Relaxed crystal structures

YNi2Zn7 (P6/mmm), relaxed in r2SCAN:
{"group": "P6/mmm", "cell": {"a": 5.052, "c": 6.69}, "sites": [["Y", "1a", 0, 0, 0], ["Ni", "2c", "1/3", "2/3", 0], ["Zn", "6i", 0.5, 0, 0.2973], ["Zn", "1b", 0, 0, 0.5]]}

YNi2ZnAl6 (P6/mmm), relaxed in r2SCAN:
{"group": "P6/mmm", "cell": {"a": 5.386, "c": 6.382}, "sites": [["Y", "1a", 0, 0, 0], ["Ni", "2c", "1/3", "2/3", 0], ["Al", "6i", 0.5, 0, 0.2935], ["Zn", "1b", 0, 0, 0.5]]}

YZn9 (P6/mmm), no spin, relaxed in r2SCAN:
{"group": "P6/mmm", "cell": {"a": 5.18, "c": 6.791}, "sites": [["Y", "1a", 0, 0, 0], ["Zn", "2c", "1/3", "2/3", 0], ["Zn", "6i", 0.5, 0, 0.3079], ["Zn", "1b", 0, 0, 0.5]]}

YNi2Zn7 (Cmmm), no spin, relaxed in r2SCAN:
{"group": "Cmmm", "cell": {"a": 5.133, "b": 8.521, "c": 6.646}, "sites": [["Y", "2a", 0, 0, 0], ["Zn", "4i", 0, 0.3466, 0], ["Ni", "4l", 0, 0.5, 0.3227], ["Zn", "8m", 0.25, 0.25, 0.3115], ["Zn", "2d", 0, 0, 0.5]]}

Y2Ni8Zn9 (R-3m), relaxed in r2SCAN:
{"group": "R-3m", "cell": {"a": 8.564, "c": 12.265}, "sites": [["Y", "6c", 0, 0, 0.3348], ["Ni", "6c", 0, 0, 0.0962], ["Zn", "9d", 0.5, 0, 0.5], ["Ni", "18f", 0.2921, 0, 0], ["Zn", "18h", 0.5008, 0.4992, 0.1535]]}

Y2Ni11Al6 (R-3m), relaxed in r2SCAN:
{"group": "R-3m", "cell": {"a": 8.684, "c": 11.631}, "sites": [["Y", "6c", 0, 0, 0.343], ["Ni", "6c", 0, 0, 0.1014], ["Ni", "9d", 0.5, 0, 0.5], ["Al", "18f", 0.3002, 0, 0], ["Ni", "18h", 0.5014, 0.4986, 0.1546]]}

YNi3Al2 (P6/mmm), relaxed in r2SCAN:
{"group": "P6/mmm", "cell": {"a": 5.19, "c": 3.769}, "sites": [["Y", "1a", 0, 0, 0], ["Al", "2c", "1/3", "2/3", 0], ["Ni", "3g", 0.5, 0, 0.5]]}

Y2Ni9Al8 (R-3m), no spin, relaxed in r2SCAN:
{"group": "R-3m", "cell": {"a": 8.662, "c": 12.013}, "sites": [["Y", "6c", 0, 0, 0.3626], ["Al", "6c", 0, 0, 0.1152], ["Ni", "9d", 0.5, 0, 0.5], ["Al", "18f", 0.3112, 0, 0], ["Ni", "18h", 0.5007, 0.4993, 0.1587]]}

Y2Ni6Zn11 (R-3m), relaxed in r2SCAN:
{"group": "R-3m", "cell": {"a": 8.628, "c": 12.448}, "sites": [["Y", "6c", 0, 0, 0.3403], ["Zn", "6c", 0, 0, 0.0942], ["Zn", "9d", 0.5, 0, 0.5], ["Ni", "18f", 0.2988, 0, 0], ["Zn", "18h", 0.499, 0.501, 0.1523]]}
